Relaxed structures: Fm-3m NaCl(110) on Pmc21 ScAlN2(110) [wurtzite (10-10)]

3 cells of NaCl(110) on 2 of ScAlN2(110), with [1-1-2] along [1-10]; the film is strained by +2.6% and −0.2% in the plane and −0.9% along its normal. The learned potential PET-MAD placed the film on the substrate, for up to three pairs of terminations. DFT then relaxed up to 6 Å on each side of the interface, with the rest of the substrate held and the rest of the film rigid, and the same atoms of each slab alone.

The interface (28 Al, 30 Cl, 56 N, 30 Na and 28 Sc atoms), relaxed in r2SCAN+rVV10:
172
Lattice="0 6.7844 0 -9.8678 0 0 0 0 51.2" pbc="T T F"
Sc -7.352 4.677 6.534
Sc -2.418 4.677 6.534
N -5.464 1.122 6.651
N -0.53 1.122 6.651
N -5.371 4.73 6.693
N -0.437 4.73 6.693
Al -7.2 1.223 7.015
Al -2.266 1.223 7.015
Sc -4.944 2.88 7.524
Sc -0.011 2.88 7.524
Al -9.832 6.357 7.5
N -7.933 6.409 7.466
Al -4.899 6.357 7.5
N -2.999 6.409 7.466
N -7.704 2.896 7.628
N -2.77 2.896 7.628
Al -7.301 2.873 9.546
Al -2.368 2.873 9.546
Sc -7.413 6.293 9.494
Sc -2.479 6.293 9.494
N -5.261 6.376 9.462
N -0.327 6.376 9.462
N -5.431 2.754 9.552
N -0.498 2.754 9.552
Al -9.79 1.21 10.426
Al -4.856 1.21 10.426
N -7.898 1.298 10.356
N -2.964 1.298 10.356
N -7.71 4.477 10.513
Sc -4.944 4.517 10.469
N -2.776 4.477 10.513
Sc -0.01 4.517 10.469
N -5.242 1.225 12.33
N -0.308 1.225 12.33
Sc -7.404 1.184 12.354
Sc -2.47 1.184 12.354
Al -7.309 4.495 12.399
Al -2.375 4.495 12.399
N -5.431 4.391 12.457
N -0.497 4.391 12.457
Al -9.776 2.847 13.325
Al -4.842 2.847 13.325
N -7.898 2.951 13.266
N -2.964 2.951 13.266
N -7.709 6.117 13.393
N -2.775 6.117 13.393
Sc -4.937 6.158 13.37
Sc -0.003 6.158 13.37
Sc -7.404 2.81 15.25
Sc -2.47 2.81 15.25
N -5.242 2.852 15.227
N -0.308 2.852 15.227
Al -7.309 6.121 15.295
Al -2.375 6.121 15.295
N -5.431 6.018 15.354
N -0.497 6.018 15.354
Al -9.776 4.473 16.221
Al -4.842 4.473 16.221
N -7.898 4.577 16.163
N -2.964 4.577 16.163
N -7.709 0.959 16.29
Sc -4.937 1 16.266
N -2.775 0.959 16.29
Sc -0.003 1 16.266
Sc -7.404 4.436 18.146
Sc -2.47 4.436 18.146
N -5.242 4.478 18.123
N -0.308 4.478 18.123
N -5.431 0.86 18.25
N -0.497 0.86 18.25
Al -7.309 0.963 18.192
Al -2.375 0.963 18.192
Al -9.776 6.1 19.117
Al -4.842 6.1 19.117
N -7.898 6.203 19.059
N -2.964 6.203 19.059
N -7.709 2.585 19.186
Sc -4.937 2.627 19.163
N -2.775 2.585 19.186
Sc -0.003 2.627 19.163
N -5.236 6.104 21.026
N -0.341 6.109 20.976
Al -7.319 2.599 21.082
Al -2.385 2.589 21.089
Sc -7.388 6.07 21.055
Sc -2.518 6.067 21.053
N -5.432 2.506 21.156
N -0.489 2.522 21.164
Al -9.791 0.912 21.941
N -7.914 1.052 21.927
Al -4.822 0.95 22.001
N -2.954 1.051 21.972
N -2.823 4.197 22.021
Sc -9.864 4.332 22.01
N -7.719 4.207 22.082
Sc -4.978 4.27 22.097
N -0.359 0.856 23.822
N -5.223 0.949 23.907
Sc -7.385 0.988 23.921
Al -2.431 4.236 23.907
Sc -2.523 0.872 24.014
N -0.526 4.246 24.025
N -5.501 4.109 24.129
Al -7.38 4.207 24.07
Al -9.78 2.56 24.358
Al -4.714 2.565 24.732
N -3.023 5.781 24.766
N -7.734 5.938 24.773
N -8.085 2.659 24.925
N -2.904 2.712 24.869
Sc -9.75 5.947 25.033
Sc -4.985 5.914 25.011
Na -2.821 4.319 26.74
Na -7.25 0.272 27.039
Cl -5.303 2.248 27.029
Cl -1.173 0.33 27.122
Na -9.59 2.542 27.303
Cl -8.607 4.85 27.549
Cl -4.945 5.721 27.912
Na -3.331 1.221 28.626
Na -6.652 3.666 28.924
Cl -1.785 3.539 29.106
Cl -8.261 1.387 29.292
Na -0.185 5.931 29.342
Cl -5.054 2.483 30.949
Cl -1.92 0.215 31.035
Na -3.394 4.654 31.015
Na -6.716 0.273 31.142
Na -0.146 2.508 31.065
Cl -8.3 4.775 31.134
Cl -8.371 1.354 33.007
Na -3.437 1.354 33.007
Na -6.726 3.615 33.007
Cl -1.793 3.615 33.007
Cl -5.082 5.877 33.007
Na -0.148 5.877 33.007
Na -6.726 0.223 34.952
Cl -1.793 0.223 34.952
Cl -5.082 2.485 34.952
Na -0.148 2.485 34.952
Cl -8.371 4.746 34.952
Na -3.437 4.746 34.952
Cl -8.371 1.354 36.897
Na -3.437 1.354 36.897
Na -6.726 3.615 36.897
Cl -1.793 3.615 36.897
Cl -5.082 5.877 36.897
Na -0.148 5.877 36.897
Na -6.726 0.223 38.842
Cl -1.793 0.223 38.842
Cl -5.082 2.485 38.842
Na -0.148 2.485 38.842
Cl -8.371 4.746 38.842
Na -3.437 4.746 38.842
Cl -8.37 1.355 40.801
Na -3.441 1.355 40.755
Na -6.73 3.617 40.755
Cl -1.792 3.616 40.801
Cl -5.081 5.878 40.801
Na -0.152 5.878 40.755
Cl -1.793 0.227 42.714
Cl -5.082 2.488 42.714
Cl -8.372 4.75 42.714
Na -6.723 0.227 42.806
Na -0.144 2.488 42.806
Na -3.433 4.75 42.806
Na -3.439 1.359 44.497
Na -6.729 3.621 44.497
Na -0.15 5.882 44.497
Cl -8.37 1.355 44.693
Cl -1.791 3.617 44.693
Cl -5.08 5.878 44.693

The strained slab of Fm-3m NaCl(110) alone (30 Cl and 30 Na atoms), relaxed in r2SCAN+rVV10:
60
Lattice="0 6.7844 0 -9.8678 0 0 0 0 30.72" pbc="T T F"
Cl -1.819 0.21 6.587
Cl -5.104 2.474 6.594
Cl -8.393 4.739 6.59
Na -6.751 0.219 6.785
Na -0.17 2.481 6.78
Na -3.461 4.739 6.785
Na -3.463 1.346 8.466
Na -6.75 3.613 8.479
Na -0.173 5.872 8.475
Cl -8.395 1.349 8.572
Cl -1.815 3.606 8.572
Cl -5.106 5.869 8.574
Na -6.747 0.221 10.537
Cl -1.813 0.215 10.49
Cl -5.104 2.477 10.493
Na -0.17 2.478 10.537
Cl -8.39 4.742 10.492
Na -3.46 4.743 10.537
Cl -8.39 1.349 12.447
Na -3.456 1.349 12.447
Na -6.745 3.61 12.447
Cl -1.811 3.61 12.447
Cl -5.1 5.871 12.447
Na -0.167 5.871 12.447
Na -6.745 0.218 14.392
Cl -1.811 0.218 14.392
Cl -5.1 2.479 14.392
Na -0.167 2.479 14.392
Cl -8.39 4.741 14.392
Na -3.456 4.741 14.392
Cl -8.39 1.349 16.337
Na -3.456 1.349 16.337
Na -6.745 3.61 16.337
Cl -1.811 3.61 16.337
Cl -5.1 5.871 16.337
Na -0.167 5.871 16.337
Na -6.745 0.218 18.282
Cl -1.811 0.218 18.282
Cl -5.1 2.479 18.282
Na -0.167 2.479 18.282
Cl -8.39 4.741 18.282
Na -3.456 4.741 18.282
Cl -8.389 1.349 20.241
Na -3.46 1.35 20.195
Na -6.749 3.611 20.195
Cl -1.81 3.611 20.241
Cl -5.1 5.872 20.241
Na -0.17 5.873 20.195
Na -6.741 0.222 22.246
Cl -1.812 0.221 22.154
Cl -5.101 2.483 22.154
Na -0.163 2.483 22.246
Cl -8.39 4.744 22.154
Na -3.452 4.744 22.246
Na -3.458 1.353 23.937
Na -6.747 3.615 23.937
Na -0.169 5.876 23.937
Cl -8.388 1.35 24.133
Cl -1.81 3.611 24.133
Cl -5.099 5.873 24.133
